Relaxed structures: Pm-3m Sc3InN(100) on Pm-3m CsCl(110)

6 cells of Sc3InN(100) on 5 of CsCl(110), with [012] along [1-1-2]; the film is strained by +2.8% and −3.1% in the plane and +0.4% along its normal. The learned potential PET-MAD placed the film on the substrate, for up to three pairs of terminations. DFT then relaxed up to 6 Å on each side of the interface, with the rest of the substrate held and the rest of the film rigid, and the same atoms of each slab alone.

The interface (35 Cl, 35 Cs, 18 In, 18 N and 54 Sc atoms), relaxed in r2SCAN+rVV10:
160
Lattice="-8.185 5.7877 0 -4.0925 -11.5753 0 0 0 46.08" pbc="T T F"
Cl -6.138 -8.685 7.082
Cs -12.274 -5.788 7.062
Cs -8.181 -5.788 7.062
Cs -4.089 -5.788 7.062
Cl -10.231 -2.898 7.082
Cl -6.138 -2.898 7.082
Cl -2.046 -2.898 7.082
Cs -8.181 0 7.062
Cs -4.089 -0.001 7.062
Cl -6.138 2.89 7.082
Cs -8.177 -8.675 9.95
Cs -4.085 -8.675 9.95
Cl -10.234 -5.787 9.928
Cl -6.141 -5.787 9.928
Cl -2.049 -5.787 9.928
Cs -8.177 -2.888 9.95
Cs -4.085 -2.888 9.95
Cl -6.141 0.001 9.928
Cl -2.049 0.001 9.928
Cs -8.177 2.9 9.95
Cl -6.139 -8.681 12.861
Cs -8.185 -5.788 12.861
Cs -4.093 -5.788 12.861
Cl -10.231 -2.894 12.861
Cl -6.139 -2.894 12.861
Cl -2.046 -2.894 12.861
Cs -8.185 0 12.861
Cs -4.093 0 12.861
Cs 0 0 12.861
Cl -6.139 2.894 12.861
Cs -4.093 -8.681 15.755
Cl -10.231 -5.788 15.755
Cl -6.139 -5.788 15.755
Cl -2.046 -5.788 15.755
Cs -8.185 -2.894 15.755
Cs -4.093 -2.894 15.755
Cl -6.139 0 15.755
Cl -2.046 0 15.755
Cs -8.185 2.894 15.755
Cs -4.093 2.894 15.755
Cl -6.139 -8.681 18.648
Cs -8.185 -5.788 18.648
Cs -4.093 -5.788 18.648
Cl -10.231 -2.894 18.648
Cl -6.139 -2.894 18.648
Cl -2.046 -2.894 18.648
Cs -8.185 0 18.648
Cs -4.093 0 18.648
Cs 0 0 18.648
Cl -6.139 2.894 18.648
Cl -6.075 -5.723 21.443
Cs -4.073 -8.742 21.51
Cs -8.18 -8.625 21.495
Cl -10.234 -5.803 21.526
Cs -8.151 -2.911 21.475
Cl -2.094 -0.115 21.495
Cl -10.233 -0.044 21.606
Cl -6.148 0.046 21.584
Cs -8.184 2.839 21.579
Cs -4.095 -2.902 21.653
Cl -6.125 -8.678 24.024
Cs -8.016 -5.603 24.302
Cs -0.147 -0.186 24.347
Cl -6.103 -2.796 24.442
Cs -8.251 -0.344 24.445
Cs -4.051 -5.945 24.516
Cs -4.199 0.254 24.495
Cl -10.604 -3.318 25.01
Cl -1.572 -3.308 25.008
Cl -5.71 3.352 25.064
Sc -9.267 -7.792 27.633
Sc -11.132 -3.789 27.635
Sc -9.272 2.006 27.653
Sc -7.054 -2.008 27.798
In -6.111 -8.69 27.87
Sc -5.118 -5.769 27.911
In -8.135 -4.852 27.947
In -10.194 -0.916 27.92
Sc -3.027 -0.034 27.908
In -6.134 0.892 27.897
In -4.08 -2.899 27.963
In -8.175 4.851 27.961
Sc -10.204 -5.796 29.944
Sc -5.075 -10.586 29.996
N -9.195 -7.734 29.973
Sc -4.048 -7.728 29.967
Sc -7.15 -6.795 29.996
Sc -3.028 -4.816 30.022
N -11.215 -3.859 29.977
Sc -9.186 -2.896 29.982
N -7.14 -1.942 30.017
Sc -2.002 -1.934 30.023
Sc -5.098 -0.983 30.043
Sc -8.164 0 29.955
N -9.179 1.928 29.994
Sc -4.088 1.922 29.961
Sc -7.14 2.878 29.958
N -5.089 -5.802 30.054
Sc -6.125 -3.877 30.053
N -3.043 -0.004 30.051
Sc -9.196 -7.728 32.219
Sc -5.086 -5.811 32.244
Sc -11.218 -3.868 32.222
Sc -7.154 -1.933 32.236
Sc -3.039 0.001 32.242
Sc -9.166 1.92 32.231
In -6.114 -8.691 32.254
In -8.167 -4.84 32.254
In -4.063 -2.904 32.269
In -10.201 -0.972 32.255
In -6.118 0.957 32.253
In -8.15 4.819 32.251
Sc -5.089 -10.62 34.467
N -9.182 -7.726 34.467
Sc -4.066 -7.726 34.467
Sc -7.136 -6.762 34.467
Sc -10.205 -5.797 34.467
N -5.089 -5.797 34.467
Sc -3.043 -4.832 34.467
N -11.228 -3.868 34.467
Sc -6.112 -3.868 34.467
Sc -9.182 -2.903 34.467
N -7.136 -1.939 34.467
Sc -2.02 -1.939 34.467
Sc -5.089 -0.974 34.467
Sc -8.159 -0.009 34.467
N -3.043 -0.009 34.467
N -9.182 1.92 34.467
Sc -4.066 1.92 34.467
Sc -7.136 2.884 34.467
In -6.108 -8.692 36.714
Sc -9.181 -7.725 36.695
Sc -5.088 -5.796 36.695
In -8.154 -4.834 36.714
Sc -11.227 -3.866 36.695
In -4.061 -2.904 36.714
Sc -7.135 -1.937 36.695
In -10.2 -0.975 36.714
Sc -3.042 -0.008 36.695
In -6.108 0.954 36.714
Sc -9.181 1.921 36.695
In -8.154 4.812 36.714
N -9.183 -7.732 38.877
N -5.091 -5.802 38.877
N -11.23 -3.873 38.877
N -7.137 -1.944 38.877
N -3.045 -0.015 38.877
N -9.183 1.914 38.877
Sc -5.091 -10.624 38.963
Sc -4.072 -7.729 39.025
Sc -7.138 -6.766 38.963
Sc -10.211 -5.8 39.025
Sc -3.045 -4.837 38.963
Sc -6.118 -3.871 39.025
Sc -9.184 -2.908 38.963
Sc -2.026 -1.942 39.025
Sc -5.091 -0.978 38.963
Sc -8.164 -0.012 39.025
Sc -4.072 1.917 39.025
Sc -7.138 2.88 38.963

The strained slab of Pm-3m Sc3InN(100) alone (18 In, 18 N and 54 Sc atoms), relaxed in r2SCAN+rVV10:
90
Lattice="-8.185 5.7877 0 -4.0925 -11.5753 0 0 0 25.6" pbc="T T F"
Sc -9.173 -7.747 7.177
Sc -5.08 -5.817 7.178
Sc -11.219 -3.888 7.178
Sc -7.127 -1.959 7.178
Sc -3.035 -0.029 7.177
Sc -9.173 1.899 7.177
In -6.104 -8.711 7.279
In -8.15 -4.852 7.279
In -4.057 -2.923 7.279
In -10.196 -0.994 7.279
In -6.103 0.935 7.279
In -8.15 4.794 7.279
Sc -5.081 -10.64 9.367
N -9.173 -7.746 9.378
Sc -4.057 -7.746 9.357
Sc -7.127 -6.782 9.367
Sc -10.196 -5.817 9.357
N -5.08 -5.817 9.378
Sc -3.034 -4.852 9.367
N -11.219 -3.888 9.378
Sc -6.104 -3.888 9.357
Sc -9.173 -2.923 9.367
N -7.126 -1.958 9.378
Sc -2.01 -1.958 9.357
Sc -5.08 -0.994 9.367
Sc -8.149 -0.029 9.358
N -3.034 -0.029 9.378
N -9.173 1.9 9.378
Sc -4.057 1.9 9.358
Sc -7.127 2.864 9.367
In -6.104 -8.711 11.623
Sc -9.173 -7.746 11.602
Sc -5.081 -5.817 11.602
In -8.15 -4.852 11.623
Sc -11.219 -3.888 11.602
In -4.057 -2.923 11.623
Sc -7.127 -1.958 11.602
In -10.196 -0.994 11.623
Sc -3.034 -0.029 11.602
In -6.104 0.935 11.623
Sc -9.173 1.9 11.602
In -8.15 4.794 11.623
Sc -5.081 -10.639 13.835
N -9.173 -7.746 13.835
Sc -4.058 -7.746 13.835
Sc -7.127 -6.781 13.835
Sc -10.196 -5.816 13.835
N -5.081 -5.816 13.835
Sc -3.035 -4.852 13.835
N -11.22 -3.887 13.835
Sc -6.104 -3.887 13.835
Sc -9.173 -2.923 13.835
N -7.127 -1.958 13.835
Sc -2.011 -1.958 13.835
Sc -5.081 -0.993 13.835
Sc -8.15 -0.029 13.835
N -3.035 -0.029 13.835
N -9.173 1.9 13.835
Sc -4.058 1.9 13.835
Sc -7.127 2.865 13.835
In -6.099 -8.711 16.082
Sc -9.172 -7.744 16.063
Sc -5.08 -5.815 16.063
In -8.146 -4.853 16.082
Sc -11.219 -3.886 16.063
In -4.053 -2.924 16.082
Sc -7.126 -1.957 16.063
In -10.192 -0.995 16.082
Sc -3.034 -0.027 16.063
In -6.099 0.935 16.082
Sc -9.172 1.902 16.063
In -8.146 4.793 16.082
N -9.175 -7.751 18.246
N -5.082 -5.822 18.246
N -11.221 -3.893 18.246
N -7.129 -1.963 18.246
N -3.036 -0.034 18.246
N -9.175 1.895 18.246
Sc -5.083 -10.644 18.331
Sc -7.129 -6.785 18.331
Sc -3.037 -4.856 18.331
Sc -9.175 -2.927 18.331
Sc -5.083 -0.998 18.331
Sc -7.129 2.861 18.331
Sc -4.063 -7.748 18.393
Sc -10.202 -5.819 18.393
Sc -6.11 -3.89 18.393
Sc -2.017 -1.961 18.393
Sc -8.156 -0.032 18.393
Sc -4.063 1.898 18.393

The interface (35 Cl, 35 Cs, 18 In, 18 N and 54 Sc atoms), relaxed in r2SCAN+rVV10:
160
Lattice="-8.185 5.7877 0 -4.0925 -11.5753 0 0 0 46.08" pbc="T T F"
Cl -6.138 -8.685 7.116
Cs -12.274 -5.788 7.095
Cs -8.181 -5.788 7.095
Cs -4.089 -5.788 7.095
Cl -10.231 -2.898 7.116
Cl -6.138 -2.898 7.116
Cl -2.046 -2.898 7.116
Cs -8.181 0 7.095
Cs -4.089 -0.001 7.095
Cl -6.138 2.89 7.116
Cs -8.177 -8.675 9.983
Cs -4.085 -8.675 9.983
Cl -10.234 -5.787 9.962
Cl -6.141 -5.787 9.962
Cl -2.049 -5.787 9.962
Cs -8.177 -2.888 9.983
Cs -4.085 -2.888 9.983
Cl -6.141 0.001 9.962
Cl -2.049 0.001 9.962
Cs -8.177 2.9 9.983
Cl -6.139 -8.681 12.894
Cs -8.185 -5.788 12.894
Cs -4.093 -5.788 12.894
Cl -10.231 -2.894 12.894
Cl -6.139 -2.894 12.894
Cl -2.046 -2.894 12.894
Cs -8.185 0 12.894
Cs -4.093 0 12.894
Cs 0 0 12.894
Cl -6.139 2.894 12.894
Cs -4.093 -8.681 15.788
Cl -10.231 -5.788 15.788
Cl -6.139 -5.788 15.788
Cl -2.046 -5.788 15.788
Cs -8.185 -2.894 15.788
Cs -4.093 -2.894 15.788
Cl -6.139 0 15.788
Cl -2.046 0 15.788
Cs -8.185 2.894 15.788
Cs -4.093 2.894 15.788
Cl -6.139 -8.681 18.682
Cs -8.185 -5.788 18.682
Cs -4.093 -5.788 18.682
Cl -10.231 -2.894 18.682
Cl -6.139 -2.894 18.682
Cl -2.046 -2.894 18.682
Cs -8.185 0 18.682
Cs -4.093 0 18.682
Cs 0 0 18.682
Cl -6.139 2.894 18.682
Cs -4.109 -8.663 21.519
Cl -10.239 -5.806 21.535
Cs -8.169 -2.917 21.489
Cl -10.206 0.02 21.526
Cl -6.125 -5.776 21.616
Cl -6.072 0.01 21.58
Cl -2.087 0.002 21.591
Cs -8.205 -8.628 21.686
Cs -4.043 -2.92 21.682
Cs -8.172 2.893 21.684
Cl -10.221 -2.902 24.195
Cs -4.141 -11.458 24.35
Cs -8.101 -0.18 24.309
Cs -4.041 -5.93 24.498
Cs -8.143 -5.598 24.508
Cs -4.083 0.063 24.533
Cl -6.431 -8.64 24.823
Cl -1.879 -3.239 24.837
Cl -5.695 -2.874 24.833
Cl -6.147 3.239 24.846
Sc -6.975 -8.642 27.511
Sc -5.085 -2.86 27.511
Sc -1.933 -3.722 27.562
Sc -6.023 3.816 27.581
N -8.063 -6.741 27.845
N -3.98 -4.751 27.844
Sc -3.937 -9.556 27.892
Sc -2.915 -6.672 27.912
Sc -9.115 -4.81 27.913
Sc -8.101 -1.92 27.91
N -6.036 -0.936 27.902
Sc -0.874 -0.88 27.928
Sc -7.066 0.975 27.908
N -1.903 1.028 27.904
N -8.069 2.939 27.914
Sc -6.016 -5.756 27.972
N -10.109 -2.847 27.97
Sc -3.969 0.036 27.991
In -4.991 -7.655 30.102
Sc -8.078 -6.788 30.064
In -11.12 -5.759 30.093
Sc -3.956 -4.7 30.062
In -7.042 -3.834 30.098
Sc -10.113 -2.85 30.14
In -2.934 -1.885 30.081
Sc -6.014 -0.974 30.101
In -9.098 0.061 30.093
Sc -1.928 1.065 30.102
In -5.008 1.972 30.078
Sc -8.066 2.935 30.087
Sc -3.971 -9.602 32.322
Sc -7.04 -8.637 32.322
N -8.063 -6.708 32.322
Sc -2.948 -6.708 32.322
Sc -6.017 -5.744 32.322
Sc -9.087 -4.779 32.322
N -3.971 -4.779 32.322
Sc -1.925 -3.814 32.322
N -10.11 -2.85 32.322
Sc -4.994 -2.85 32.322
Sc -8.063 -1.885 32.322
N -6.017 -0.921 32.322
Sc -0.902 -0.921 32.322
Sc -3.971 0.044 32.322
Sc -7.04 1.009 32.322
N -1.925 1.009 32.322
N -8.063 2.938 32.322
Sc -6.017 3.902 32.322
In -4.992 -7.674 34.512
Sc -8.062 -6.707 34.547
In -11.13 -5.745 34.512
Sc -3.969 -4.778 34.547
In -7.038 -3.816 34.512
Sc -10.108 -2.849 34.547
In -2.945 -1.887 34.512
Sc -6.016 -0.92 34.547
In -9.084 0.043 34.512
Sc -1.923 1.01 34.547
In -4.992 1.972 34.512
Sc -8.062 2.939 34.547
Sc -3.969 -9.604 36.778
Sc -7.038 -8.639 36.775
N -8.064 -6.713 36.763
Sc -2.945 -6.709 36.775
Sc -6.016 -5.745 36.778
Sc -9.084 -4.78 36.775
N -3.972 -4.783 36.763
Sc -1.923 -3.816 36.778
N -10.111 -2.854 36.763
Sc -4.992 -2.851 36.775
Sc -8.062 -1.887 36.778
N -6.018 -0.925 36.763
Sc -0.899 -0.922 36.775
Sc -3.969 0.042 36.778
Sc -7.038 1.007 36.775
N -1.926 1.004 36.763
N -8.064 2.934 36.763
Sc -6.016 3.901 36.778
In -4.993 -7.676 38.865
Sc -8.063 -6.709 38.95
In -11.132 -5.747 38.865
Sc -3.97 -4.779 38.95
In -7.039 -3.817 38.865
Sc -10.109 -2.85 38.95
In -2.947 -1.888 38.865
Sc -6.017 -0.921 38.95
In -9.086 0.041 38.865
Sc -1.924 1.008 38.95
In -4.993 1.97 38.865
Sc -8.063 2.937 38.95

The strained slab of Pm-3m Sc3InN(100) alone (18 In, 18 N and 54 Sc atoms), relaxed in r2SCAN+rVV10:
90
Lattice="-8.185 5.7877 0 -4.0925 -11.5753 0 0 0 25.6" pbc="T T F"
Sc -7.035 -8.636 7.203
Sc -2.945 -6.707 7.208
Sc -9.08 -4.776 7.21
Sc -4.99 -2.848 7.209
Sc -0.899 -0.92 7.207
Sc -7.036 1.012 7.211
Sc -3.962 -9.604 7.277
Sc -6.008 -5.744 7.281
Sc -1.915 -3.816 7.278
Sc -8.056 -1.884 7.279
Sc -3.963 0.043 7.276
Sc -6.009 3.905 7.278
N -8.056 -6.71 7.359
N -3.964 -4.781 7.359
N -10.102 -2.851 7.359
N -6.009 -0.921 7.359
N -1.917 1.007 7.357
N -8.057 2.936 7.358
In -4.983 -7.67 9.517
Sc -8.052 -6.706 9.541
In -11.123 -5.74 9.518
Sc -3.961 -4.774 9.542
In -7.028 -3.811 9.517
Sc -10.101 -2.844 9.541
In -2.936 -1.883 9.518
Sc -6.006 -0.915 9.542
In -9.075 0.048 9.517
Sc -1.918 1.014 9.541
In -4.982 1.977 9.517
Sc -8.056 2.944 9.542
Sc -3.962 -9.598 11.769
Sc -7.032 -8.633 11.769
N -8.055 -6.704 11.769
Sc -2.939 -6.704 11.769
Sc -6.008 -5.739 11.769
Sc -9.078 -4.775 11.769
N -3.962 -4.775 11.769
Sc -1.916 -3.81 11.769
N -10.101 -2.845 11.769
Sc -4.985 -2.845 11.769
Sc -8.055 -1.881 11.769
N -6.008 -0.916 11.769
Sc -0.893 -0.916 11.769
Sc -3.962 0.049 11.769
Sc -7.032 1.013 11.769
N -1.916 1.013 11.769
N -8.055 2.942 11.769
Sc -6.008 3.907 11.769
In -4.983 -7.67 13.959
Sc -8.053 -6.703 13.994
In -11.121 -5.741 13.959
Sc -3.961 -4.774 13.994
In -7.029 -3.811 13.959
Sc -10.099 -2.844 13.994
In -2.937 -1.882 13.959
Sc -6.007 -0.915 13.994
In -9.075 0.047 13.959
Sc -1.914 1.014 13.994
In -4.983 1.976 13.959
Sc -8.053 2.943 13.994
Sc -3.961 -9.599 16.225
Sc -7.029 -8.634 16.221
N -8.056 -6.708 16.209
Sc -2.936 -6.705 16.221
Sc -6.007 -5.741 16.225
Sc -9.075 -4.776 16.221
N -3.963 -4.779 16.209
Sc -1.914 -3.812 16.225
N -10.102 -2.85 16.209
Sc -4.983 -2.846 16.221
Sc -8.053 -1.882 16.225
N -6.009 -0.92 16.209
Sc -0.89 -0.917 16.221
Sc -3.961 0.047 16.225
Sc -7.029 1.012 16.221
N -1.917 1.009 16.209
N -8.056 2.938 16.209
Sc -6.007 3.905 16.225
In -4.984 -7.671 18.312
In -11.123 -5.742 18.312
In -7.031 -3.813 18.312
In -2.938 -1.884 18.312
In -9.077 0.046 18.312
In -4.984 1.975 18.312
Sc -8.054 -6.704 18.397
Sc -3.962 -4.775 18.397
Sc -10.1 -2.846 18.397
Sc -6.008 -0.916 18.397
Sc -1.915 1.013 18.397
Sc -8.054 2.942 18.397
